Relaxed surfaces of Ni2Te (P4/nmm)

Miller indices refer to the conventional cell with roughly a = 3.8 Å, c = 6.0 Å. A slab's termination, or an adsorbate's site, needn't be the most stable one. Unless it was free, the lattice is the bulk crystal's, which may come from another functional.

A (102) slab (20 Ni and 10 Te atoms), relaxed in r2SCAN with the first 12 atoms held:
30
Lattice="3.8484 0 0 0 9.7421 0 0 0 27.5102" pbc="T T F"
Ni 0 4.78 11.848
Ni 0 7.322 11.986
Te 0 0.158 12.169
Te 1.924 3.225 12.982
Ni 1.924 5.802 13.165
Ni 1.924 8.344 13.303
Ni 0 1.74 14.208
Ni 0 4.282 14.345
Te 0 6.859 14.528
Te 1.924 0.184 15.342
Ni 1.924 2.762 15.525
Ni 1.924 5.304 15.662
Te 1.924 9.136 8.273
Te 0 3.167 8.857
Ni 1.924 1.694 9.439
Ni 0 7.791 9.58
Ni 0 0.422 9.666
Ni 1.924 3.886 10.414
Te 1.924 6.326 10.533
Ni 1.924 8.977 10.86
Ni 0 2.442 11.31
Ni 1.924 7.642 16.2
Ni 0 1.107 16.65
Te 0 3.758 16.977
Ni 0 6.198 17.096
Ni 1.924 9.662 17.844
Ni 1.924 2.293 17.93
Ni 0 8.39 18.071
Te 1.924 6.916 18.653
Te 0 0.948 19.238

A (103) slab (24 Ni and 12 Te atoms), relaxed in r2SCAN with the first 16 atoms held:
36
Lattice="3.8484 0 0 0 12.9985 0 0 0 26.946" pbc="T T F"
Ni 0 8.906 11.263
Te 1.924 4.696 11.499
Te 0 11.408 11.91
Ni 1.924 7.197 12.147
Ni 0 3.013 12.435
Ni 1.924 9.672 12.743
Ni 0 5.488 13.031
Te 1.924 1.277 13.267
Te 0 7.989 13.679
Ni 1.924 3.779 13.915
Ni 0 12.593 14.203
Ni 1.924 6.254 14.511
Ni 0 2.07 14.799
Te 1.924 10.858 15.036
Te 0 4.571 15.447
Ni 1.924 0.361 15.683
Te 1.924 11.231 7.968
Ni 0 9.701 8.976
Te 0 1.887 9.181
Ni 1.924 0.327 9.48
Ni 0 12.028 9.514
Te 1.924 7.944 9.609
Ni 1.924 10.539 10.451
Ni 1.924 2.327 10.838
Ni 0 6.451 10.783
Ni 0 0.792 11.485
Ni 1.924 8.475 15.461
Ni 0 6.94 16.108
Ni 1.924 2.815 16.163
Ni 0 11.726 16.495
Te 0 1.323 17.337
Ni 1.924 10.238 17.432
Ni 0 8.94 17.466
Te 1.924 7.38 17.765
Ni 1.924 12.564 17.97
Te 0 11.034 18.978
